Relaxed crystal structures

Mo7Tc (P4/mmm), relaxed in r2SCAN:
{"group": "P4/mmm", "cell": {"a": 4.44, "c": 6.284}, "sites": [["Tc", "1a", 0, 0, 0], ["Mo", "1b", 0, 0, 0.5], ["Mo", "1c", 0.5, 0.5, 0], ["Mo", "1d", 0.5, 0.5, 0.5], ["Mo", "4i", 0, 0.5, 0.2505]]}

Mo7Tc (Im-3m), relaxed in r2SCAN:
{"group": "Im-3m", "cell": {"a": 6.282}, "sites": [["Tc", "2a", 0, 0, 0], ["Mo", "6b", 0, 0.5, 0.5], ["Mo", "8c", 0.25, 0.25, 0.25]]}
